Relaxed crystal structures

FeCo2Si6 (P-3m1), relaxed in r2SCAN:
{"group": "P-3m1", "cell": {"a": 3.765, "c": 9.248}, "sites": [["Fe", "1a", 0, 0, 0], ["Co", "2d", "1/3", "2/3", 0.3359], ["Si", "2c", 0, 0, 0.2505], ["Si", "2d", "1/3", "2/3", 0.0857], ["Si", "2d", "1/3", "2/3", 0.5844]]}

LiCo3Al4 (Im-3m), relaxed in r2SCAN:
{"group": "Im-3m", "cell": {"a": 5.736}, "sites": [["Li", "2a", 0, 0, 0], ["Co", "6b", 0, 0.5, 0.5], ["Al", "8c", 0.25, 0.25, 0.25]]}

FeCoBe4 (F-43m), relaxed in r2SCAN:
{"group": "F-43m", "cell": {"a": 5.906}, "sites": [["Fe", "4a", 0, 0, 0], ["Co", "4c", 0.25, 0.25, 0.25], ["Be", "16e", 0.6251, 0.6251, 0.6251]]}

Zr3CoAl5 (P-3m1), relaxed in r2SCAN:
{"group": "P-3m1", "cell": {"a": 5.273, "c": 12.693}, "sites": [["Zr", "2c", 0, 0, 0.3756], ["Zr", "2d", "1/3", "2/3", 0.0404], ["Zr", "2d", "1/3", "2/3", 0.2939], ["Co", "2d", "1/3", "2/3", 0.6642], ["Al", "1a", 0, 0, 0], ["Al", "3f", 0.5, 0, 0.5], ["Al", "6i", 0.8309, 0.1691, 0.1745]]}

Sc2CoAl3 (P63/mmc), relaxed in r2SCAN:
{"group": "P6_3/mmc", "cell": {"a": 5.268, "c": 8.238}, "sites": [["Sc", "4f", "1/3", "2/3", 0.0564], ["Co", "2a", 0, 0, 0], ["Al", "6h", 0.8358, 0.6716, 0.25]]}

Ti2CoAl3 (P63/mmc), relaxed in r2SCAN:
{"group": "P6_3/mmc", "cell": {"a": 5.096, "c": 7.868}, "sites": [["Ti", "4f", "1/3", "2/3", 0.0633], ["Co", "2a", 0, 0, 0], ["Al", "6h", 0.8334, 0.6668, 0.25]]}

Ti2FeAl3 (P63/mmc), relaxed in r2SCAN:
{"group": "P6_3/mmc", "cell": {"a": 5.073, "c": 8.097}, "sites": [["Ti", "4f", "1/3", "2/3", 0.0587], ["Fe", "2a", 0, 0, 0], ["Al", "6h", 0.8324, 0.6648, 0.25]]}

Ti2CoAl3 (P4/mmm), relaxed in r2SCAN:
{"group": "P4/mmm", "cell": {"a": 2.837, "c": 10.812}, "sites": [["Co", "1a", 0, 0, 0], ["Ti", "2g", 0, 0, 0.3136], ["Al", "2h", 0.5, 0.5, 0.1292], ["Al", "1d", 0.5, 0.5, 0.5]]}

Ti2CoAl3 (Pmm2), relaxed in r2SCAN:
{"group": "Pmm2", "cell": {"a": 4, "b": 4.001, "c": 21.935}, "sites": [["Ti", "1a", 0, 0, 0], ["Al", "1d", 0.5, 0.5, 0], ["Co", "1b", 0, 0.5, 0.0676], ["Co", "1c", 0.5, 0, 0.0666], ["Al", "1a", 0, 0, 0.1318], ["Al", "1d", 0.5, 0.5, 0.1308], ["Ti", "1b", 0, 0.5, 0.2196], ["Ti", "1c", 0.5, 0, 0.2265], ["Al", "1a", 0, 0, 0.3142], ["Al", "1d", 0.5, 0.5, 0.3142], ["Al", "1b", 0, 0.5, 0.4077], ["Ti", "1c", 0.5, 0, 0.408], ["Al", "1a", 0, 0, 0.501], ["Al", "1d", 0.5, 0.5, 0.501], ["Ti", "1b", 0, 0.5, 0.5959], ["Ti", "1c", 0.5, 0, 0.5881], ["Al", "1a", 0, 0, 0.6852], ["Al", "1d", 0.5, 0.5, 0.6852], ["Ti", "1b", 0, 0.5, 0.7754], ["Ti", "1c", 0.5, 0, 0.7789], ["Al", "1a", 0, 0, 0.8682], ["Al", "1d", 0.5, 0.5, 0.8692], ["Co", "1b", 0, 0.5, 0.9333], ["Co", "1c", 0.5, 0, 0.9328]]}

Ti2CoAl3 (R-3m), relaxed in r2SCAN:
{"group": "R-3m", "cell": {"a": 5.098, "c": 11.801}, "sites": [["Ti", "6c", 0, 0, 0.3766], ["Co", "3a", 0, 0, 0], ["Al", "9d", 0.5, 0, 0.5]]}
